Relaxed structures from a DFT study of P on Ta's site at the 1/2⟨111⟩ edge dislocation in Ta (Im-3m)

They can include metastable forms and reference structures, such as a clean host or a free molecule. Learned potentials proposed many of the starting structures, and made any amorphous part.

The defect in the dipole's cell (PTa413), relaxed in PBEsol with the first 229 atoms held:
414
Lattice="32.7401 0 0 0.522 27.8847 -2.6796 0 0 8.0389" pbc="T T T"
Ta 25.494 17.116 -1.394
Ta 26.711 21.93 -1.378
Ta 26.803 26.438 -1.357
Ta 23.833 26.528 -1.364
Ta 3.021 26.77 -1.357
Ta 28.187 17.083 -1.33
Ta 30.885 17.22 -1.304
Ta 0.838 17.426 -1.303
Ta 29.965 21.97 -1.281
Ta 33.022 22.151 -1.322
Ta 29.767 26.477 -1.339
Ta 32.755 26.607 -1.344
Ta 24.707 19.549 -0.19
Ta 6.184 5.792 -0.051
Ta 9.29 5.956 -0.074
Ta 5.526 10.532 -0.064
Ta 27.271 0.84 -0.009
Ta 24.329 0.877 -0.025
Ta 30.217 0.892 0.003
Ta 0.45 1.016 0.001
Ta 21.366 0.99 -0.026
Ta 3.452 1.175 -0.011
Ta 24.4 5.441 -0.013
Ta 27.278 5.415 -0.011
Ta 30.16 5.448 -0.01
Ta 0.31 5.53 -0.017
Ta 21.514 5.519 -0.007
Ta 3.221 5.647 -0.031
Ta 18.609 5.633 0.006
Ta 15.654 5.775 0.022
Ta 24.496 10.09 -0.008
Ta 27.282 10.057 -0.012
Ta 30.071 10.093 -0.016
Ta 21.73 10.191 0.004
Ta 32.836 10.195 -0.029
Ta 2.827 10.346 -0.049
Ta 18.999 10.337 0.022
Ta 27.287 14.749 -0.013
Ta 24.538 14.805 -0.042
Ta 30.036 14.803 0.017
Ta 32.749 14.962 0.012
Ta 27.296 19.495 -0.019
Ta 25.784 24.198 -0.024
Ta 28.8 24.193 -0.001
Ta 31.823 24.31 0.005
Ta 12.561 5.95 0.053
Ta 32.509 19.768 0.077
Ta 29.882 19.544 0.167
Ta 7.46 8.271 1.176
Ta 10.058 8.4 1.231
Ta 26.304 3.124 1.326
Ta 29.222 3.143 1.336
Ta 23.382 3.18 1.318
Ta 32.152 3.226 1.341
Ta 20.44 3.291 1.316
Ta 2.375 3.358 1.334
Ta 17.459 3.445 1.331
Ta 5.379 3.523 1.317
Ta 14.437 3.62 1.349
Ta 8.407 3.675 1.308
Ta 26.337 7.727 1.329
Ta 29.168 7.74 1.324
Ta 23.509 7.775 1.338
Ta 31.992 7.807 1.313
Ta 2.052 7.918 1.29
Ta 4.8 8.064 1.252
Ta 26.363 12.407 1.323
Ta 29.122 12.422 1.332
Ta 23.611 12.481 1.321
Ta 31.87 12.525 1.331
Ta 1.853 12.686 1.319
Ta 26.391 17.084 1.301
Ta 23.695 17.224 1.28
Ta 24.613 21.978 1.26
Ta 27.791 26.436 1.332
Ta 24.826 26.488 1.315
Ta 30.761 26.514 1.341
Ta 1.018 26.662 1.331
Ta 20.7 7.869 1.353
Ta 17.931 8 1.388
Ta 15.235 8.176 1.435
Ta 29.084 17.113 1.366
Ta 31.781 17.29 1.379
Ta 27.856 21.93 1.352
Ta 31.011 22.037 1.38
Ta 1.268 22.199 1.351
Ta 12.629 8.385 1.503
Ta 25.575 19.501 2.494
Ta 4.202 5.692 2.644
Ta 7.202 5.856 2.614
Ta 10.363 5.958 2.646
Ta 1.011 10.242 2.645
Ta 3.728 10.404 2.624
Ta 6.424 10.602 2.617
Ta 25.45 14.774 2.645
Ta 22.727 14.903 2.638
Ta 23.775 24.265 2.647
Ta 28.251 0.848 2.677
Ta 22.357 0.944 2.652
Ta 25.311 0.855 2.658
Ta 31.204 0.927 2.684
Ta 1.449 1.067 2.677
Ta 4.454 1.229 2.664
Ta 25.359 5.426 2.667
Ta 28.238 5.42 2.67
Ta 22.477 5.488 2.669
Ta 31.122 5.47 2.668
Ta 1.277 5.566 2.659
Ta 19.581 5.592 2.681
Ta 16.645 5.724 2.694
Ta 13.601 5.907 2.734
Ta 25.423 10.071 2.669
Ta 28.213 10.061 2.667
Ta 30.996 10.12 2.661
Ta 22.649 10.151 2.679
Ta 19.905 10.285 2.695
Ta 28.207 14.755 2.678
Ta 30.944 14.846 2.698
Ta 0.909 15.026 2.688
Ta 0.666 19.828 2.743
Ta 26.79 24.183 2.664
Ta 29.805 24.215 2.688
Ta 32.833 24.369 2.678
Ta 28.145 19.488 2.77
Ta 30.743 19.623 2.818
Ta 8.321 8.349 3.827
Ta 5.696 8.124 3.917
Ta 25.653 21.937 3.944
Ta 27.276 3.122 4.009
Ta 21.424 3.248 3.995
Ta 24.357 3.154 4
Ta 30.196 3.165 4.017
Ta 0.395 3.265 4.02
Ta 3.371 3.411 4.008
Ta 18.457 3.39 4.005
Ta 6.389 3.582 3.99
Ta 15.448 3.561 4.022
Ta 9.412 3.696 3.997
Ta 27.281 7.724 4.008
Ta 0.189 7.84 3.988
Ta 21.633 7.833 4.026
Ta 24.45 7.754 4.015
Ta 30.111 7.757 4.001
Ta 2.975 7.963 3.957
Ta 10.906 8.393 4.021
Ta 24.526 12.447 4
Ta 27.283 12.402 4.006
Ta 30.04 12.447 4.013
Ta 21.789 12.573 4.006
Ta 32.78 12.575 4.008
Ta 2.755 12.745 3.994
Ta 27.288 17.072 4.005
Ta 24.593 17.164 3.961
Ta 32.027 22.1 4.046
Ta 28.777 26.449 4.018
Ta 25.816 26.456 3.996
Ta 22.84 26.574 3.997
Ta 31.755 26.557 4.019
Ta 2.019 26.716 4.007
Ta 18.849 7.953 4.055
Ta 16.126 8.109 4.093
Ta 29.986 17.161 4.052
Ta 32.679 17.36 4.059
Ta 28.924 21.933 4.071
Ta 13.497 8.335 4.184
Ta 26.445 19.487 5.234
Ta 26.291 0.843 5.343
Ta 23.344 0.906 5.332
Ta 20.37 1.039 5.337
Ta 26.318 5.417 5.347
Ta 29.198 5.43 5.35
Ta 23.439 5.462 5.347
Ta 32.085 5.498 5.346
Ta 2.246 5.605 5.333
Ta 5.189 5.74 5.317
Ta 8.249 5.922 5.276
Ta 26.352 10.06 5.348
Ta 29.143 10.073 5.346
Ta 31.918 10.155 5.336
Ta 1.921 10.292 5.318
Ta 4.627 10.466 5.299
Ta 23.631 14.848 5.316
Ta 26.367 14.756 5.335
Ta 24.78 24.224 5.327
Ta 29.233 0.866 5.36
Ta 32.195 0.968 5.363
Ta 2.45 1.121 5.352
Ta 20.549 5.554 5.356
Ta 17.63 5.677 5.368
Ta 14.644 5.837 5.394
Ta 11.507 5.959 5.377
Ta 23.571 10.117 5.355
Ta 20.815 10.236 5.369
Ta 29.124 14.773 5.369
Ta 31.848 14.901 5.376
Ta 1.809 15.088 5.364
Ta 27.793 24.181 5.35
Ta 30.811 24.254 5.37
Ta 1.099 24.425 5.352
Ta 29.014 19.499 5.517
Ta 31.619 19.701 5.46
Ta 9.189 8.391 6.52
Ta 3.892 8.011 6.624
Ta 6.586 8.191 6.572
Ta 25.331 3.135 6.682
Ta 28.249 3.129 6.692
Ta 22.405 3.211 6.675
Ta 31.172 3.193 6.699
Ta 1.382 3.31 6.697
Ta 19.451 3.338 6.679
Ta 4.373 3.466 6.682
Ta 16.456 3.501 6.696
Ta 7.401 3.637 6.664
Ta 10.419 3.708 6.684
Ta 25.393 7.737 6.691
Ta 28.225 7.728 6.686
Ta 22.569 7.802 6.701
Ta 31.052 7.78 6.677
Ta 1.123 7.877 6.66
Ta 19.771 7.909 6.722
Ta 25.444 12.422 6.681
Ta 28.203 12.407 6.689
Ta 22.698 12.524 6.682
Ta 30.956 12.482 6.692
Ta 0.948 12.629 6.683
Ta 3.656 12.804 6.67
Ta 17.023 8.051 6.76
Ta 14.357 8.252 6.83
Ta 11.758 8.401 6.805
Ta 22.8 17.296 -1.402
Ta 20.101 17.491 -1.396
Ta 17.383 17.656 -1.381
Ta 11.876 17.869 -1.368
Ta 23.567 22.046 -1.401
Ta 20.569 22.207 -1.375
Ta 17.649 22.32 -1.366
Ta 9.028 22.446 -1.352
Ta 11.912 22.436 -1.365
Ta 20.838 26.681 -1.354
Ta 6.019 26.919 -1.368
Ta 8.982 27.014 -1.369
Ta 3.547 17.599 -1.321
Ta 6.296 17.738 -1.338
Ta 9.081 17.82 -1.347
Ta 14.652 17.75 -1.348
Ta 3.227 22.285 -1.336
Ta 6.133 22.388 -1.347
Ta 14.78 22.441 -1.341
Ta 17.842 26.844 -1.339
Ta 11.92 27.035 -1.349
Ta 14.867 26.974 -1.334
Ta 8.22 10.732 -0.057
Ta 22.075 19.774 -0.1
Ta 19.348 19.931 -0.068
Ta 16.556 20.049 -0.055
Ta 13.737 20.134 -0.072
Ta 18.371 1.145 -0.014
Ta 6.459 1.33 -0.025
Ta 15.37 1.308 -0.001
Ta 9.436 1.435 -0.023
Ta 12.394 1.425 0
Ta 16.301 10.521 0.037
Ta 13.612 10.724 0.033
Ta 10.918 10.82 -0.008
Ta 21.823 14.966 -0.038
Ta 2.712 15.148 0.002
Ta 19.125 15.147 -0.025
Ta 5.429 15.319 -0.012
Ta 16.416 15.313 -0.007
Ta 8.172 15.447 -0.019
Ta 10.927 15.494 -0.009
Ta 13.675 15.452 -0.005
Ta 2.494 19.928 0.039
Ta 5.287 20.051 0.013
Ta 8.108 20.129 -0.006
Ta 10.918 20.161 -0.008
Ta 22.76 24.321 -0.027
Ta 2.103 24.479 -0.012
Ta 19.753 24.494 -0.006
Ta 5.081 24.622 -0.024
Ta 16.788 24.636 0.008
Ta 8.024 24.718 -0.024
Ta 13.846 24.722 -0.003
Ta 10.939 24.756 -0.012
Ta 11.421 3.701 1.331
Ta 20.882 12.627 1.331
Ta 18.176 12.8 1.345
Ta 4.558 12.867 1.307
Ta 7.265 13.047 1.297
Ta 10.003 13.139 1.315
Ta 21 17.431 1.281
Ta 18.289 17.603 1.296
Ta 15.545 17.744 1.318
Ta 7.221 17.771 1.339
Ta 10.009 17.834 1.329
Ta 12.787 17.836 1.317
Ta 21.557 22.158 1.3
Ta 4.198 22.324 1.338
Ta 18.614 22.289 1.311
Ta 7.101 22.416 1.333
Ta 12.853 22.444 1.321
Ta 15.716 22.387 1.329
Ta 9.989 22.457 1.326
Ta 21.839 26.625 1.323
Ta 4.024 26.823 1.318
Ta 18.837 26.788 1.336
Ta 15.851 26.937 1.349
Ta 7.01 26.961 1.31
Ta 9.963 27.033 1.316
Ta 12.9 27.02 1.339
Ta 15.477 12.984 1.36
Ta 12.756 13.126 1.35
Ta 1.739 17.488 1.373
Ta 4.46 17.65 1.352
Ta 9.123 10.778 2.629
Ta 20.024 15.09 2.649
Ta 22.966 19.709 2.557
Ta 20.262 19.886 2.602
Ta 17.486 20.012 2.644
Ta 14.695 20.108 2.635
Ta 19.372 1.093 2.663
Ta 16.371 1.257 2.674
Ta 7.451 1.375 2.653
Ta 10.42 1.448 2.665
Ta 13.385 1.395 2.679
Ta 17.198 10.456 2.713
Ta 14.508 10.663 2.715
Ta 11.815 10.807 2.696
Ta 3.616 15.207 2.678
Ta 17.317 15.262 2.668
Ta 6.34 15.367 2.665
Ta 14.594 15.41 2.672
Ta 9.087 15.468 2.66
Ta 11.85 15.503 2.674
Ta 3.418 19.972 2.707
Ta 6.222 20.082 2.688
Ta 9.047 20.146 2.687
Ta 11.881 20.159 2.661
Ta 20.748 24.436 2.666
Ta 3.101 24.532 2.663
Ta 17.764 24.587 2.685
Ta 6.063 24.663 2.654
Ta 8.991 24.742 2.655
Ta 11.913 24.741 2.673
Ta 14.826 24.7 2.677
Ta 12.427 3.687 4.019
Ta 19.078 12.742 4.02
Ta 5.458 12.932 3.983
Ta 16.377 12.924 4.036
Ta 8.173 13.087 3.979
Ta 10.921 13.15 4.008
Ta 13.666 13.092 4.038
Ta 21.902 17.365 3.957
Ta 2.64 17.546 4.046
Ta 19.197 17.553 3.969
Ta 5.377 17.694 4.025
Ta 16.454 17.702 3.991
Ta 8.149 17.8 4.018
Ta 10.927 17.843 4.005
Ta 13.699 17.837 4.018
Ta 22.553 22.109 3.971
Ta 2.252 22.243 4.028
Ta 19.587 22.247 3.987
Ta 5.169 22.361 4.014
Ta 8.066 22.43 4.012
Ta 13.8 22.414 4.02
Ta 16.67 22.351 4.005
Ta 10.944 22.454 4.005
Ta 19.839 26.733 4.011
Ta 5.024 26.874 3.995
Ta 16.843 26.889 4.028
Ta 7.996 26.994 3.992
Ta 10.941 27.036 4.004
Ta 13.88 27 4.024
Ta 23.843 19.631 5.202
Ta 17.373 1.201 5.35
Ta 5.458 1.283 5.338
Ta 8.446 1.41 5.333
Ta 7.322 10.674 5.299
Ta 10.021 10.81 5.326
Ta 20.924 15.029 5.324
Ta 18.22 15.209 5.339
Ta 7.259 15.413 5.341
Ta 15.501 15.367 5.348
Ta 10.016 15.496 5.347
Ta 21.173 19.835 5.27
Ta 18.417 19.974 5.308
Ta 15.563 20.083 5.327
P 12.74 20.161 5.275
Ta 21.752 24.382 5.338
Ta 4.094 24.58 5.339
Ta 7.05 24.689 5.334
Ta 9.977 24.739 5.341
Ta 11.408 1.445 5.355
Ta 14.377 1.354 5.359
Ta 18.096 10.396 5.388
Ta 15.402 10.591 5.397
Ta 12.712 10.775 5.389
Ta 4.521 15.264 5.353
Ta 12.765 15.49 5.353
Ta 1.576 19.88 5.411
Ta 4.351 20.014 5.378
Ta 7.158 20.107 5.361
Ta 10.007 20.156 5.358
Ta 18.751 24.541 5.359
Ta 12.881 24.728 5.353
Ta 15.796 24.665 5.357
Ta 13.431 3.659 6.707
Ta 19.98 12.683 6.694
Ta 17.279 12.857 6.708
Ta 6.36 12.994 6.658
Ta 14.575 13.043 6.719
Ta 9.087 13.123 6.663
Ta 11.841 13.144 6.697

The defect in the perfect supercell (PTa215), relaxed in PBEsol with the first 36 atoms held:
216
Lattice="22.7373 0 0 11.3687 20.8855 4.0194 0 0 8.0389" pbc="T T T"
Ta 14.211 0 0
Ta 9.474 13.924 2.68
Ta 12.316 13.924 2.68
Ta 15.158 13.924 2.68
Ta 18 13.924 2.68
Ta 14.211 2.321 4.019
Ta 14.211 11.603 4.019
Ta 22.737 16.244 4.019
Ta 25.58 16.244 4.019
Ta 28.422 16.244 4.019
Ta 13.263 0 5.359
Ta 13.263 9.283 5.359
Ta 10.421 13.924 5.359
Ta 13.263 13.924 5.359
Ta 16.106 13.924 5.359
Ta 24.632 18.565 5.359
Ta 27.474 18.565 5.359
Ta 12.316 11.603 6.699
Ta 15.158 11.603 6.699
Ta 20.843 16.244 6.699
Ta 23.685 16.244 6.699
Ta 26.527 16.244 6.699
Ta 29.369 16.244 6.699
Ta 14.211 9.283 8.039
Ta 11.369 13.924 8.039
Ta 14.211 13.924 8.039
Ta 17.053 13.924 8.039
Ta 25.58 18.565 8.039
Ta 13.263 11.603 9.379
Ta 16.106 11.603 9.379
Ta 21.79 16.244 9.379
Ta 24.632 16.244 9.379
Ta 27.474 16.244 9.379
Ta 30.316 16.244 9.379
Ta 23.685 18.565 10.719
Ta 26.527 18.565 10.719
Ta 0.01 0.014 0.004
Ta 8.519 0.005 0.002
Ta 17.057 0.003 0.002
Ta 4.742 2.318 1.347
Ta 7.568 2.329 1.335
Ta 10.412 2.32 1.338
Ta 13.263 2.322 1.338
Ta 16.108 2.323 1.341
Ta 18.958 2.327 1.343
Ta 21.811 2.333 1.342
Ta 1.913 2.353 1.33
Ta 4.737 6.957 1.342
Ta 16.108 6.96 1.34
Ta 18.957 6.958 1.342
Ta 21.809 6.954 1.341
Ta 0.949 0.007 2.684
Ta 3.784 0.018 2.679
Ta 6.634 0.002 2.687
Ta 9.473 0.001 2.681
Ta 12.313 0.002 2.679
Ta 15.159 0.002 2.68
Ta 18.005 0.004 2.68
Ta 20.849 0.006 2.678
Ta 3.774 4.639 2.658
Ta 6.619 4.64 2.661
Ta 9.467 4.641 2.674
Ta 12.315 4.641 2.677
Ta 15.161 4.641 2.68
Ta 18.012 4.642 2.684
Ta 20.86 4.642 2.679
Ta 23.684 4.641 2.691
Ta 6.633 9.28 2.683
Ta 9.472 9.281 2.68
Ta 12.313 9.281 2.679
Ta 15.159 9.28 2.68
Ta 18.005 9.28 2.68
Ta 20.848 9.279 2.677
Ta 23.687 9.275 2.681
Ta 26.523 9.264 2.677
Ta 20.843 13.924 2.68
Ta 23.686 13.921 2.682
Ta 26.526 13.919 2.679
Ta 29.368 13.921 2.679
Ta 2.842 2.339 4.022
Ta 5.67 2.33 4.022
Ta 8.515 2.324 4.017
Ta 11.364 2.323 4.018
Ta 17.058 2.323 4.021
Ta 19.908 2.325 4.023
Ta 22.752 2.332 4.02
Ta 25.58 6.943 4.018
Ta 5.67 6.95 4.019
Ta 8.514 6.957 4.015
Ta 11.363 6.96 4.018
Ta 14.211 6.961 4.019
Ta 17.058 6.96 4.021
Ta 19.907 6.959 4.022
Ta 22.752 6.952 4.017
Ta 8.522 11.601 4.018
Ta 11.367 11.602 4.02
Ta 17.054 11.603 4.018
Ta 19.898 11.602 4.021
Ta 22.739 11.598 4.017
Ta 25.579 11.59 4.02
Ta 28.417 11.597 4.021
Ta 11.37 16.248 4.02
Ta 14.21 16.248 4.018
Ta 17.05 16.246 4.019
Ta 19.893 16.248 4.019
Ta 31.265 16.247 4.02
Ta 4.738 4.642 5.348
Ta 1.899 0.018 5.362
Ta 4.735 0.007 5.358
Ta 7.574 0.003 5.362
Ta 10.417 0.003 5.358
Ta 16.109 0.002 5.359
Ta 18.949 0.001 5.359
Ta 21.789 0.002 5.356
Ta 7.562 4.641 5.36
Ta 10.411 4.641 5.355
Ta 13.262 4.641 5.358
Ta 16.107 4.641 5.362
Ta 18.955 4.642 5.365
Ta 21.803 4.642 5.378
Ta 24.649 4.643 5.382
Ta 7.573 9.276 5.361
Ta 10.417 9.279 5.359
Ta 16.109 9.28 5.36
Ta 18.949 9.282 5.358
Ta 21.788 9.281 5.352
Ta 24.638 9.265 5.36
Ta 27.473 9.275 5.355
Ta 7.579 13.923 5.359
Ta 18.948 13.925 5.358
Ta 21.792 13.923 5.359
Ta 24.633 13.92 5.362
Ta 27.474 13.92 5.357
Ta 10.425 18.572 5.358
Ta 13.265 18.575 5.358
Ta 16.105 18.573 5.359
Ta 18.946 18.566 5.361
Ta 21.789 18.566 5.358
Ta 30.317 18.567 5.361
Ta 6.613 2.329 6.698
Ta 9.465 2.325 6.697
Ta 12.314 2.322 6.698
Ta 15.158 2.322 6.7
Ta 18.01 2.322 6.701
Ta 20.856 2.331 6.706
Ta 23.684 2.324 6.696
Ta 3.773 2.357 6.713
Ta 3.772 6.931 6.708
Ta 6.612 6.95 6.697
Ta 9.464 6.956 6.696
Ta 12.315 6.96 6.698
Ta 15.159 6.961 6.7
Ta 18.01 6.963 6.701
Ta 20.855 6.954 6.704
Ta 23.681 6.965 6.692
Ta 6.629 11.596 6.7
Ta 9.473 11.601 6.698
Ta 18.001 11.602 6.7
Ta 20.844 11.602 6.697
Ta 23.686 11.595 6.699
Ta 26.526 11.593 6.7
Ta 9.474 16.244 6.7
Ta 12.316 16.248 6.701
Ta 15.157 16.248 6.697
Ta 17.999 16.245 6.699
Ta 2.842 0.023 8.04
Ta 5.674 0.011 8.038
Ta 11.366 0.002 8.037
Ta 19.904 0.007 8.039
P 2.845 4.644 8.041
Ta 5.641 4.637 8.031
Ta 8.519 4.64 8.038
Ta 11.361 4.641 8.035
Ta 14.211 4.641 8.039
Ta 17.061 4.642 8.042
Ta 19.904 4.643 8.04
Ta 22.782 4.645 8.046
Ta 5.674 9.268 8.035
Ta 8.518 9.275 8.039
Ta 11.365 9.28 8.037
Ta 17.056 9.28 8.041
Ta 19.902 9.278 8.037
Ta 22.748 9.272 8.04
Ta 25.58 9.26 8.038
Ta 8.525 13.921 8.039
Ta 19.897 13.921 8.038
Ta 22.74 13.922 8.04
Ta 25.579 13.92 8.041
Ta 28.421 13.92 8.038
Ta 11.373 18.571 8.037
Ta 14.212 18.578 8.038
Ta 17.051 18.57 8.041
Ta 19.893 18.566 8.037
Ta 22.737 18.565 8.04
Ta 28.423 18.566 8.038
Ta 31.268 18.567 8.041
Ta 24.649 6.927 9.366
Ta 7.566 6.951 9.372
Ta 10.412 6.961 9.377
Ta 13.264 6.961 9.377
Ta 7.579 11.602 9.378
Ta 10.421 11.602 9.378
Ta 18.95 11.602 9.38
Ta 21.794 11.597 9.374
Ta 24.634 11.592 9.377
Ta 27.474 11.594 9.378
Ta 10.422 16.247 9.379
Ta 13.264 16.248 9.38
Ta 16.104 16.247 9.377
Ta 18.947 16.244 9.378
Ta 12.316 18.574 10.719
Ta 15.156 18.576 10.72
Ta 17.997 18.571 10.723
Ta 20.841 18.567 10.717
Ta 29.37 18.566 10.72
Ta 32.212 18.566 10.719
